Relaxed crystal structures

CrHfTiO7 (R-3m), relaxed in r2SCAN+rVV10:
{"group": "R-3m", "cell": {"a": 5.579, "c": 31.44}, "sites": [["Cr", "6c", 0, 0, 0.1312], ["Hf", "6c", 0, 0, 0.322], ["Ti", "6c", 0, 0, 0.4148], ["O", "6c", 0, 0, 0.1811], ["O", "18h", 0.1509, 0.8491, 0.3737], ["O", "18h", 0.1632, 0.8368, 0.1142]]}

CrHfTiO7 (P-3), relaxed in r2SCAN+rVV10:
{"group": "P-3", "cell": {"a": 5.058, "c": 11.477}, "sites": [["Ti", "2d", "1/3", "2/3", 0.0102], ["Hf", "2c", 0, 0, 0.1944], ["Cr", "2d", "2/3", "1/3", 0.3551], ["O", "2d", "2/3", "1/3", 0.4911], ["O", "6g", 0.3457, -0.0003, 0.0915], ["O", "6g", 0.3411, 0.2958, 0.3042]]}

CrHfTiO7 (P2/c), relaxed in r2SCAN+rVV10:
{"group": "P2/c", "cell": {"a": 6.383, "b": 6.007, "c": 7.126, "beta": 108.48}, "sites": [["Cr", "2e", 0, 0.2756, 0.25], ["Hf", "2f", 0.5, 0.0505, 0.25], ["Ti", "2b", 0.5, 0.5, 0], ["O", "2f", 0.5, 0.4067, 0.25], ["O", "4g", 0.156, 0.1152, 0.1611], ["O", "4g", 0.1659, 0.4333, 0.4198], ["O", "4g", 0.4598, 0.1923, 0.9368]]}

CrHfTiO7 (R-3), relaxed in r2SCAN+rVV10:
{"group": "R-3", "cell": {"a": 5.049, "c": 34.975}, "sites": [["Ti", "6c", 0, 0, 0.3367], ["Hf", "6c", 0, 0, 0.064], ["Cr", "6c", 0, 0, 0.217], ["O", "6c", 0, 0, 0.1724], ["O", "18f", 0.3454, -0.0001, 0.0301], ["O", "18f", 0.3426, 0.3016, 0.0997]]}

CrHfTiO7 (P-1), relaxed in r2SCAN+rVV10:
{"group": "P-1", "cell": {"a": 5.03, "b": 4.828, "c": 10.479, "alpha": 84.97, "beta": 76.27, "gamma": 89.55}, "sites": [["Ti", "2i", 0.2153, 0.0223, 0.0843], ["Hf", "2i", 0.6386, 0.451, 0.1863], ["Cr", "2i", 0.7702, 0.8461, 0.3602], ["O", "2i", 0.3105, 0.2198, 0.2018], ["O", "2i", 0.7367, 0.1855, 0.3419], ["O", "2i", 0.4865, 0.6845, 0.3539], ["O", "2i", -0.021, 0.7317, 0.2176], ["O", "2i", 0.8624, 0.7573, 0.4895], ["O", "2i", 0.8992, 0.2194, 0.0598], ["O", "2i", 0.5391, 0.7688, 0.0649]]}

CrHfTiO7 (P-3), relaxed in r2SCAN+rVV10:
{"group": "P-3", "cell": {"a": 5.056, "c": 22.959}, "sites": [["Hf", "1a", 0, 0, 0], ["Hf", "1b", 0, 0, 0.5], ["Hf", "2c", 0, 0, 0.1946], ["Ti", "2d", "1/3", "2/3", 0.1018], ["Ti", "2d", "2/3", "1/3", 0.0932], ["Cr", "2d", "2/3", "1/3", 0.275], ["Cr", "2d", "1/3", "2/3", 0.4207], ["O", "2d", "2/3", "1/3", 0.343], ["O", "2d", "1/3", "2/3", 0.3527], ["O", "6g", 0.6575, 0.0003, 0.0521], ["O", "6g", 0.3468, -0.0002, 0.1433], ["O", "6g", 0.3409, 0.2958, 0.2495], ["O", "6g", 0.6557, 0.6969, 0.4462]]}

CrHfTiO7 (P-3), relaxed in r2SCAN+rVV10:
{"group": "P-3", "cell": {"a": 5.196, "c": 10.891}, "sites": [["Hf", "2d", "1/3", "2/3", 0.0042], ["Ti", "2c", 0, 0, 0.2012], ["Cr", "2d", "2/3", "1/3", 0.3586], ["O", "2d", "2/3", "1/3", 0.5022], ["O", "6g", 0.3211, -0.001, 0.1004], ["O", "6g", 0.3325, 0.257, 0.3073]]}

CrTi2O7 (P-3), relaxed in r2SCAN+rVV10:
{"group": "P-3", "cell": {"a": 4.97, "c": 11.113}, "sites": [["Ti", "2d", "1/3", "2/3", 0.0138], ["Ti", "2c", 0, 0, 0.1932], ["Cr", "2d", "2/3", "1/3", 0.35], ["O", "2d", "2/3", "1/3", 0.4906], ["O", "6g", 0.3339, 0.0003, 0.0942], ["O", "6g", 0.3303, 0.2855, 0.2984]]}

CrHfTiO7 (C2), relaxed in r2SCAN+rVV10:
{"group": "C2", "cell": {"a": 3.895, "b": 12.581, "c": 6.342, "beta": 107.13}, "sites": [["Hf", "2a", 0, 0, 0], ["Ti", "2a", 0, 0.7021, 0], ["Cr", "2b", 0, 0.6044, 0.5], ["O", "2a", 0, 0.5352, 0], ["O", "2a", 0, 0.1752, 0], ["O", "2a", 0, 0.8425, 0], ["O", "4c", 0.1865, 0.0264, 0.346], ["O", "4c", 0.6455, 0.1807, 0.3348]]}

CrHfTiO7 (Pbcm), relaxed in r2SCAN+rVV10:
{"group": "Pbcm", "cell": {"a": 6.051, "b": 7.137, "c": 12.105}, "sites": [["Cr", "4c", 0.2141, 0.25, 0], ["Hf", "4d", 0.4464, 0.1137, 0.25], ["Ti", "4d", 0.0039, 0.3722, 0.25], ["O", "4d", 0.0922, 0.1159, 0.25], ["O", "4d", 0.2967, 0.8077, 0.25], ["O", "4d", 0.3191, 0.4128, 0.25], ["O", "8e", 0.0539, 0.1286, 0.5818], ["O", "8e", 0.3751, 0.1181, 0.0783]]}

CrHfTiO7 (P-1), relaxed in r2SCAN+rVV10:
{"group": "P-1", "cell": {"a": 5.162, "b": 6.485, "c": 8.24, "alpha": 83.79, "beta": 75.24, "gamma": 81.8}, "sites": [["Cr", "2i", 0.2026, 0.1771, 0.1289], ["Hf", "2i", 0.3357, 0.1287, 0.6747], ["Ti", "2i", 0.2198, 0.6102, 0.5372], ["O", "2i", 0.0028, 0.629, 0.7825], ["O", "2i", 0.0478, 0.9685, 0.1806], ["O", "2i", 0.0863, 0.3233, 0.5528], ["O", "2i", 0.2876, 0.2241, 0.9245], ["O", "2i", 0.3128, 0.8845, 0.5262], ["O", "2i", 0.4741, 0.1378, 0.2031], ["O", "2i", 0.4872, 0.4223, 0.6462]]}

CrTi2O7 (P-1), relaxed in r2SCAN+rVV10:
{"group": "P-1", "cell": {"a": 5.073, "b": 6.37, "c": 7.984, "alpha": 81.52, "beta": 75.85, "gamma": 80.72}, "sites": [["Cr", "2i", 0.1979, 0.1731, 0.1268], ["Ti", "2i", 0.351, 0.1292, 0.6655], ["Ti", "2i", 0.2151, 0.6121, 0.5461], ["O", "2i", 0.0089, 0.6209, 0.7923], ["O", "2i", 0.0338, 0.9681, 0.1919], ["O", "2i", 0.1038, 0.3166, 0.5472], ["O", "2i", 0.2843, 0.2142, 0.9155], ["O", "2i", 0.3184, 0.8905, 0.5237], ["O", "2i", 0.476, 0.132, 0.2062], ["O", "2i", 0.4934, 0.4077, 0.6488]]}
